Relaxed surfaces of Mg3La3HfTaO12 (P1)

Miller indices refer to the conventional cell with roughly a = 5.7 Å, b = 8.0 Å, c = 5.5 Å, alpha = 90.0°, beta = 90.0°, gamma = 90.0°. A slab's termination, or an adsorbate's site, needn't be the most stable one. Unless it was free, the lattice is the bulk crystal's, which may come from another functional.

A (11-1) slab (3 Hf, 9 La, 9 Mg, 36 O and 3 Ta atoms), relaxed in r2SCAN with the first 22 atoms held:
60
Lattice="7.806 0 0 3.8671 8.9593 0 0 0 26.299" pbc="T T F"
La 7.939 3.503 11.309
Mg 4.018 3.515 11.405
O 6.132 8.143 11.772
O 7.733 5.829 11.948
O 2.446 2.321 12.105
Ta 5.843 6.222 12.341
Mg 9.679 6.28 12.388
O 5.48 1.387 12.515
O 3.914 6.711 12.532
O 5.281 4.382 12.804
La 7.579 0.103 13.296
La 3.753 0.12 13.398
O 7.734 2.66 13.517
O 9.633 4.807 13.797
O 9.416 7.64 13.974
Hf 1.873 2.783 14.092
Mg 5.819 2.766 14.082
O 6.323 6.635 14.219
O 1.725 0.724 14.603
O 3.87 2.69 14.609
La 3.997 5.31 14.894
Mg 7.882 5.322 14.99
Mg 0.585 1.115 8.407
O 3.84 4.577 8.375
O 9.59 6.387 8.447
O 6.642 0.445 8.686
Ta 2.028 4.551 8.906
O 5.497 8.526 8.905
Mg 5.728 4.432 9.038
O 7.726 4.705 9.029
O 1.569 2.634 9.082
La 3.689 7.299 9.642
La 7.596 7.294 9.616
O 3.887 0.656 10.057
O 5.655 3.013 10.317
Hf 5.77 0.975 10.422
O 5.547 5.888 10.393
Mg 2.057 0.909 10.596
O 2.413 4.797 10.741
O 9.608 7.861 11.037
O 7.878 1.01 11.063
O 6.138 0.987 15.427
O 6.325 4.179 15.616
O 3.814 7.743 15.674
Mg 5.812 7.948 15.754
Ta 9.69 7.986 15.901
O 7.737 8.438 15.945
O 1.496 3.042 16.252
O 9.26 6.105 16.262
La 3.944 1.839 16.87
La 7.885 1.362 17.113
O 5.887 6.524 17.167
O 3.885 4.36 17.313
Mg 9.606 4.596 17.436
Hf 6.008 4.489 17.523
O 9.628 8.487 17.784
O 2.232 0.495 17.87
O 6.042 2.537 17.992
La 7.536 7.468 18.29
O 7.821 5.004 18.38

A (-121) slab (4 Hf, 12 La, 12 Mg, 48 O and 4 Ta atoms), relaxed in r2SCAN with the first 32 atoms held:
80
Lattice="7.806 0 0 0.0793 11.3216 0 0 0 26.5737" pbc="T T F"
O 3.871 7.25 11.35
O 7.736 1.928 11.667
Mg 4.02 4.202 11.819
La 0.135 4.289 11.778
Ta 1.981 6.999 11.847
Mg 5.821 1.424 11.945
Mg 5.817 6.972 11.916
O 3.873 0.901 12.037
Hf 1.875 1.421 11.964
La 3.719 9.82 12.006
La 7.7 9.729 12.054
O 0.051 6.971 12.371
O 2.461 5.344 12.826
O 5.671 8.772 13.005
O 1.621 10.963 12.982
O 5.284 3.144 13.08
O 2.27 8.14 13.494
O 6.313 0.323 13.741
O 5.554 5.891 13.704
O 1.829 2.333 13.794
O 7.736 4.409 14.187
O 3.874 10.41 14.504
La 4 1.448 14.615
Mg 0.079 1.361 14.656
Ta 5.845 4.158 14.683
Mg 1.876 4.132 14.753
La 7.584 6.98 14.843
Mg 1.959 9.906 14.782
Hf 5.819 9.902 14.801
La 3.758 6.888 14.891
O 7.817 9.382 14.874
O 3.916 4.13 15.208
O 5.58 0.286 8.104
O 1.88 2.307 8.184
O 1.764 7.903 8.231
O 6.208 6.258 8.338
O 7.807 10.23 8.679
O 3.794 4.722 8.777
La 3.712 7.118 8.856
La 7.732 1.475 9.042
Mg 0.057 7.187 8.995
La 3.689 1.375 9.098
Mg 1.837 9.684 9.14
Mg 1.95 4.081 9.155
Hf 5.789 4.525 9.187
O 4.014 9.655 9.219
Ta 5.978 10.057 9.191
O 7.745 3.917 9.324
O 5.486 2.544 9.94
O 6.473 8.346 10.101
O 1.803 0.248 10.194
O 1.477 6.005 10.241
O 6.051 11.004 10.805
O 1.724 8.759 10.931
O 2.442 3.181 10.977
O 5.717 5.153 11.046
O 6.334 2.481 15.645
O 1.4 0.304 15.737
O 5.569 8.112 15.792
O 1.702 5.893 15.882
O 6.197 5.284 16.33
O 2.531 8.623 16.612
O 5.744 10.939 16.609
O 1.614 3.008 16.716
O 3.731 1.579 17.113
Ta 1.808 1.065 17.361
Mg 5.788 1.483 17.416
O 3.934 6.431 17.589
Hf 1.925 6.867 17.593
Mg 5.712 7.233 17.579
O 7.765 7.422 17.631
Mg 3.971 9.78 17.57
La 3.729 4.074 17.699
La 7.627 4.018 17.798
La 7.456 9.791 17.781
O 7.809 1.208 18.04
O 2.403 10.86 18.314
O 5.651 3.178 18.492
O 5.547 8.993 18.502
O 1.699 5.186 18.68

A (01-1) slab (3 Hf, 9 La, 9 Mg, 36 O and 3 Ta atoms), relaxed in r2SCAN with the first 22 atoms held:
60
Lattice="5.6259 0 0 -0.1683 9.7568 0 0 0 29.2763" pbc="T T F"
Mg 5.563 1.654 12.321
Mg 2.593 6.457 12.387
O 1.673 2.346 13.033
O 0.961 7.573 13.112
La 2.358 9.707 13.418
O 4.445 3.081 13.504
Mg -0.016 4.82 13.583
O 3.792 7.682 13.583
O 2.135 5.078 13.818
O 5.539 0.147 13.933
Hf 2.63 3.246 14.583
Ta 5.422 8.026 14.689
O 5.325 6.112 15.181
O 2.862 1.301 15.411
O 1.498 8.443 15.591
La 5.245 1.591 15.822
O 0.984 3.463 15.832
La 2.796 6.411 15.807
O 3.73 3.972 16.174
O 4.429 8.578 16.312
Mg 5.406 4.842 16.889
Mg 2.435 9.645 16.955
Mg 2.448 3.281 8.166
O 1.07 4.545 8.361
O 1.687 8.499 8.724
La 2.634 6.543 8.944
O 2.142 1.725 9.104
O 3.83 4.182 9.074
O 4.512 9.659 9.2
O 5.032 6.531 9.281
Mg 0.295 1.274 9.629
Ta -0.08 4.789 9.922
Hf 2.699 9.725 9.905
O -0.027 2.93 10.664
O 1.571 5.42 10.882
O 2.982 7.897 10.967
La 5.366 8.047 11.032
O 1.114 0.302 11.232
La 3.027 3.228 11.303
O 3.798 0.939 11.634
O 4.55 5.277 11.708
O 0.932 0.832 17.667
O 1.594 5.48 17.689
Mg -0.012 8.252 17.839
La 2.405 3.161 18.039
O 3.728 0.968 18.176
O 4.402 6.619 18.449
O 1.932 8.193 18.407
O 5.309 3.243 18.45
Ta 5.391 1.325 19.238
Hf 2.424 6.386 19.37
O 5.406 9.207 19.767
O 3.087 4.533 19.927
O 1.302 2.013 20.175
La 2.468 9.707 20.235
Mg 4.991 7.398 20.285
La 5.193 4.137 20.598
O 0.729 6.114 20.58
O 4.251 1.768 20.71
O 3.187 7.618 20.874

A (-111) slab (3 Hf, 9 La, 9 Mg, 36 O and 3 Ta atoms), relaxed in r2SCAN with the first 23 atoms held:
60
Lattice="7.806 0 0 -3.8621 8.943 0 0 0 26.429" pbc="T T F"
O 2.267 4.226 11.173
O 2.459 1.362 11.426
O 3.872 6.698 11.411
Mg 1.956 6.308 11.834
Hf -1.989 6.311 11.854
O 5.551 2.159 12.086
O 0.008 5.841 12.088
O 1.419 8.299 12.365
La -0.225 3.553 12.82
La 3.756 3.481 12.895
O -0.073 0.907 13.014
O -2.035 7.757 13.3
O 5.483 4.946 13.384
Mg 1.873 0.824 13.639
Ta 5.843 0.827 13.564
O 2.448 5.833 13.887
O 3.914 0.966 14.071
O 1.727 2.876 14.1
Mg 4.02 7.108 14.425
La 0.135 7.178 14.359
O 6.132 2.432 14.764
O -0.07 4.904 15.003
O 2.461 8.511 15.018
O 0.034 7.459 7.783
O 3.819 7.53 8.203
Hf 1.842 8.027 8.416
Mg -1.779 8.137 8.393
O 1.74 4.048 8.524
O 1.628 1.007 8.834
La 3.68 5.273 9.343
O 3.922 2.824 9.44
La 0.015 5.239 9.418
O 5.626 0.565 9.641
Ta 2.06 2.557 9.816
O 1.724 6.716 9.819
Mg 5.747 2.557 10.177
O 0.029 2.723 10.305
O 5.736 4.696 10.346
O -1.404 7.619 10.286
La 0.191 0.101 10.887
Mg 3.924 0.029 11.051
Mg 5.791 4.449 15.357
Hf 1.897 4.47 15.536
O 1.505 0.316 15.622
O 3.868 3.962 15.632
O -2.608 6.392 15.866
La 3.56 1.647 16.555
O -0.155 7.776 16.557
La -0.367 1.902 16.903
O 1.615 3.176 17.004
O 1.801 5.946 16.962
Mg 1.909 7.99 17.036
Ta -2.149 8.097 17.236
O -1.508 4.076 17.282
Mg -0.26 5.693 17.35
O 5.496 0.955 17.501
O 3.808 7.858 17.673
La 4.295 5.36 17.809
O 2.125 0.658 18.201
O -1.681 6.586 18.416
